Relaxed surfaces of Ni5GeSi (P63cm)

Miller indices refer to the conventional cell with roughly a = 6.7 Å, c = 12.2 Å. A slab's termination, or an adsorbate's site, needn't be the most stable one. Unless it was free, the lattice is the bulk crystal's, which may come from another functional.

A (0001) slab (6 Ge, 30 Ni and 6 Si atoms), relaxed in RPBE with the first 21 atoms held:
42
Lattice="6.7756 0 0 -3.3878 5.8678 0 0 0 25.5333" pbc="T T F"
Ge 4.287 0 5.814
Ge 1.244 2.155 5.814
Ge -2.143 3.713 5.814
Ni 3.388 1.956 6.818
Ni 0 3.912 6.818
Ni 1.686 0 6.863
Ni -0.843 1.46 6.863
Ni 2.545 4.407 6.863
Ni 4.31 0 8.277
Ni 1.233 2.135 8.277
Ni -2.155 3.732 8.277
Si 0 0 8.549
Si 3.388 1.956 9.236
Si 0 3.912 9.236
Ni 2.099 0 9.548
Ni -1.05 1.818 9.548
Ni 2.338 4.05 9.548
Ni 4.268 0 10.789
Ni 1.254 2.172 10.789
Ni -2.134 3.696 10.789
Ni 0 0 11.045
Ge 2.259 0 11.987
Ge -1.129 1.956 11.987
Ge 2.258 3.912 11.987
Ni 3.388 1.956 13.022
Ni 0 3.912 13.022
Ni 5.016 0 13.262
Ni 0.88 1.524 13.262
Ni -2.508 4.344 13.262
Ni 2.555 0 14.449
Ni -1.278 2.213 14.449
Ni 2.11 3.655 14.449
Si 0 0 14.811
Si 3.388 1.956 15.728
Si 0 3.912 15.728
Ni 4.686 0 15.79
Ni 1.045 1.81 15.79
Ni -2.343 4.058 15.79
Ni 2.435 0 16.869
Ni -1.217 2.109 16.869
Ni 2.17 3.759 16.869
Ni 0 0 17.105

A (0001) slab (6 Ge, 30 Ni and 6 Si atoms), relaxed in RPBE with the first 21 atoms held:
42
Lattice="6.7756 0 0 -3.3878 5.8678 0 0 0 25.5333" pbc="T T F"
Ni 0 0 5.923
Ni 2.434 0 6.167
Ni -1.217 2.108 6.167
Ni 2.171 3.76 6.167
Ni 4.687 0 7.241
Ni 1.044 1.809 7.241
Ni -2.343 4.059 7.241
Si 3.388 1.956 7.306
Si 0 3.912 7.306
Si 0 0 8.215
Ni 2.566 0 8.588
Ni -1.283 2.222 8.588
Ni 2.105 3.646 8.588
Ni 5.023 0 9.767
Ni 0.876 1.518 9.767
Ni -2.512 4.35 9.767
Ni 3.388 1.956 10.041
Ni 0 3.912 10.041
Ge 2.253 0 11.045
Ge -1.127 1.952 11.045
Ge 2.261 3.916 11.045
Ni 0 0 12.03
Ni 4.265 0 12.215
Ni 1.255 2.174 12.215
Ni -2.132 3.693 12.215
Ni 2.098 0 13.531
Ni -1.049 1.817 13.531
Ni 2.339 4.051 13.531
Si 3.388 1.956 13.672
Si 0 3.912 13.672
Si 0 0 14.528
Ni 4.333 0 14.726
Ni 1.221 2.115 14.726
Ni -2.167 3.753 14.726
Ni 3.388 1.956 16.086
Ni 0 3.912 16.086
Ni 1.672 0 16.249
Ni -0.836 1.448 16.249
Ni 2.552 4.42 16.249
Ge 4.202 0 17.168
Ge 1.287 2.229 17.168
Ge -2.101 3.639 17.168

A (0001) slab with H added as an adsorbate (6 Ge, 1 H, 30 Ni and 6 Si atoms), relaxed in RPBE with the first 21 atoms held:
43
Lattice="6.7756 0 0 -3.3878 5.8678 0 0 0 25.5333" pbc="T T F"
Ge 4.287 0 5.814
Ge 1.244 2.155 5.814
Ge -2.143 3.713 5.814
Ni 3.388 1.956 6.818
Ni 0 3.912 6.818
Ni 1.686 0 6.863
Ni -0.843 1.46 6.863
Ni 2.545 4.407 6.863
Ni 4.31 0 8.277
Ni 1.233 2.135 8.277
Ni -2.155 3.732 8.277
Si 0 0 8.549
Si 3.388 1.956 9.236
Si 0 3.912 9.236
Ni 2.099 0 9.548
Ni -1.05 1.818 9.548
Ni 2.338 4.05 9.548
Ni 4.268 0 10.789
Ni 1.254 2.172 10.789
Ni -2.134 3.696 10.789
Ni 0 0 11.045
Ge 2.256 0.007 11.985
Ge -1.123 1.958 11.985
Ge 2.26 3.916 11.985
Ni 3.39 1.963 13.02
Ni 0.002 3.919 13.015
Ni 5.015 0.004 13.263
Ni 0.888 1.539 13.265
Ni -2.507 4.346 13.262
Ni 2.559 0.004 14.445
Ni -1.277 2.221 14.445
Ni 2.116 3.671 14.454
Si 0.008 0.016 14.812
Si 3.385 1.961 15.715
Si 0.004 3.913 15.719
Ni 4.692 0.008 15.782
Ni 1.047 1.819 15.805
Ni -2.34 4.069 15.783
Ni 2.443 0.011 16.861
Ni -1.217 2.12 16.861
Ni 2.172 3.76 16.904
Ni 0.006 0.013 17.142
H 2.737 4.726 18.073

A (0001) slab with H added as an adsorbate (6 Ge, 1 H, 30 Ni and 6 Si atoms), relaxed in RPBE with the first 21 atoms held:
43
Lattice="6.7756 0 0 -3.3878 5.8678 0 0 0 25.5333" pbc="T T F"
Ge 4.287 0 5.814
Ge 1.244 2.155 5.814
Ge -2.143 3.713 5.814
Ni 3.388 1.956 6.818
Ni 0 3.912 6.818
Ni 1.686 0 6.863
Ni -0.843 1.46 6.863
Ni 2.545 4.407 6.863
Ni 4.31 0 8.277
Ni 1.233 2.135 8.277
Ni -2.155 3.732 8.277
Si 0 0 8.549
Si 3.388 1.956 9.236
Si 0 3.912 9.236
Ni 2.099 0 9.548
Ni -1.05 1.818 9.548
Ni 2.338 4.05 9.548
Ni 4.268 0 10.789
Ni 1.254 2.172 10.789
Ni -2.134 3.696 10.789
Ni 0 0 11.045
Ge -1.116 1.955 11.984
Ge 2.271 3.915 11.985
Ge -1.136 5.841 11.983
Ni 3.389 1.938 12.932
Ni 0.022 3.902 13.048
Ni 0.873 1.508 13.261
Ni -2.476 4.309 13.29
Ni 1.64 5.858 13.261
Ni 2.564 0.023 14.435
Ni 5.459 2.211 14.446
Ni 2.159 3.617 14.442
Si 3.394 5.841 14.807
Si 0.02 3.894 15.632
Ni 4.687 0.006 15.774
Ni 1.055 1.784 15.77
Si 3.384 1.931 15.784
Ni 4.425 4.027 15.862
Ni -1.174 2.089 16.866
Ni 2.098 3.754 16.861
Ni -0.921 5.789 16.874
Ni 3.365 5.864 17.104
H -2.196 4.801 17.483

A (0001) slab with H added as an adsorbate (6 Ge, 1 H, 30 Ni and 6 Si atoms), relaxed in RPBE with the first 21 atoms held:
43
Lattice="6.7756 0 0 -3.3878 5.8678 0 0 0 25.5333" pbc="T T F"
Ge 4.287 0 5.814
Ge 1.244 2.155 5.814
Ge -2.143 3.713 5.814
Ni 3.388 1.956 6.818
Ni 0 3.912 6.818
Ni 1.686 0 6.863
Ni -0.843 1.46 6.863
Ni 2.545 4.407 6.863
Ni 4.31 0 8.277
Ni 1.233 2.135 8.277
Ni -2.155 3.732 8.277
Si 0 0 8.549
Si 3.388 1.956 9.236
Si 0 3.912 9.236
Ni 2.099 0 9.548
Ni -1.05 1.818 9.548
Ni 2.338 4.05 9.548
Ni 4.268 0 10.789
Ni 1.254 2.172 10.789
Ni -2.134 3.696 10.789
Ni 0 0 11.045
Ge 2.262 0 11.992
Ge -1.131 1.959 11.992
Ge 2.257 3.909 11.992
Ni 3.388 1.956 13.055
Ni 0 3.912 13.055
Ni 4.983 0 13.254
Ni 0.896 1.552 13.254
Ni -2.492 4.316 13.254
Ni 2.54 0 14.467
Ni -1.27 2.2 14.467
Ni 2.118 3.668 14.467
Si 0 0 14.731
Si 3.388 1.956 15.742
Si 0 3.912 15.742
Ni 4.709 0 15.788
Ni 1.033 1.79 15.788
Ni -2.355 4.078 15.788
Ni 2.434 0 16.895
Ni -1.217 2.108 16.895
Ni 2.171 3.76 16.895
Ni 0 0 17.173
H 0 0 18.654

A (0001) slab with S added as an adsorbate (6 Ge, 30 Ni, 1 S and 6 Si atoms), relaxed in RPBE with the first 21 atoms held:
43
Lattice="6.7756 0 0 -3.3878 5.8678 0 0 0 25.5333" pbc="T T F"
Ge 4.287 0 5.814
Ge 1.244 2.155 5.814
Ge -2.143 3.713 5.814
Ni 3.388 1.956 6.818
Ni 0 3.912 6.818
Ni 1.686 0 6.863
Ni -0.843 1.46 6.863
Ni 2.545 4.407 6.863
Ni 4.31 0 8.277
Ni 1.233 2.135 8.277
Ni -2.155 3.732 8.277
Si 0 0 8.549
Si 3.388 1.956 9.236
Si 0 3.912 9.236
Ni 2.099 0 9.548
Ni -1.05 1.818 9.548
Ni 2.338 4.05 9.548
Ni 4.268 0 10.789
Ni 1.254 2.172 10.789
Ni -2.134 3.696 10.789
Ni 0 0 11.045
Ge 2.262 0.019 11.987
Ge -1.126 1.951 11.993
Ge 2.24 3.918 11.987
Ni 3.397 1.966 13.038
Ni -0.013 3.909 13.038
Ni -2.524 4.372 13.226
Ni 0.905 1.56 13.272
Ni 1.585 5.864 13.272
Ni -1.255 2.173 14.486
Ni 2.126 3.672 14.474
Ni -0.856 5.863 14.474
Si -0.027 0.047 14.784
Si 3.38 1.898 15.609
Si 0.054 3.89 15.609
Ni -2.36 4.087 15.661
Ni 4.682 0.008 15.857
Ni 1.04 1.818 15.857
Ni -1.343 2.325 17.016
Ni 2.352 3.628 16.957
Ni -0.93 5.645 16.957
Ni -0.069 0.119 17.133
S -2.44 4.226 17.963

A (0001) slab with S added as an adsorbate (6 Ge, 30 Ni, 1 S and 6 Si atoms), relaxed in RPBE with the first 21 atoms held:
43
Lattice="6.7756 0 0 -3.3878 5.8678 0 0 0 25.5333" pbc="T T F"
Ge 4.287 0 5.814
Ge 1.244 2.155 5.814
Ge -2.143 3.713 5.814
Ni 3.388 1.956 6.818
Ni 0 3.912 6.818
Ni 1.686 0 6.863
Ni -0.843 1.46 6.863
Ni 2.545 4.407 6.863
Ni 4.31 0 8.277
Ni 1.233 2.135 8.277
Ni -2.155 3.732 8.277
Si 0 0 8.549
Si 3.388 1.956 9.236
Si 0 3.912 9.236
Ni 2.099 0 9.548
Ni -1.05 1.818 9.548
Ni 2.338 4.05 9.548
Ni 4.268 0 10.789
Ni 1.254 2.172 10.789
Ni -2.134 3.696 10.789
Ni 0 0 11.045
Ge 2.249 0.015 11.985
Ge 5.638 1.94 11.985
Ge 2.276 3.912 11.985
Ni 3.388 1.956 12.999
Ni 0 3.912 12.956
Ni 0.882 1.546 13.268
Ni -2.49 4.331 13.268
Ni 1.607 5.859 13.268
Ni 2.506 0.021 14.508
Ni 5.505 2.16 14.508
Ni 2.153 3.687 14.508
Si 0 0 14.793
Si 0 3.912 15.341
Si 3.388 1.956 15.577
Ni 4.679 0.099 15.81
Ni 1.134 1.766 15.81
Ni 4.35 4.003 15.81
Ni 0 0 17.042
Ni -0.856 2.507 17.068
Ni 1.645 3.873 17.068
Ni -0.789 5.356 17.068
S 0 3.912 18.463
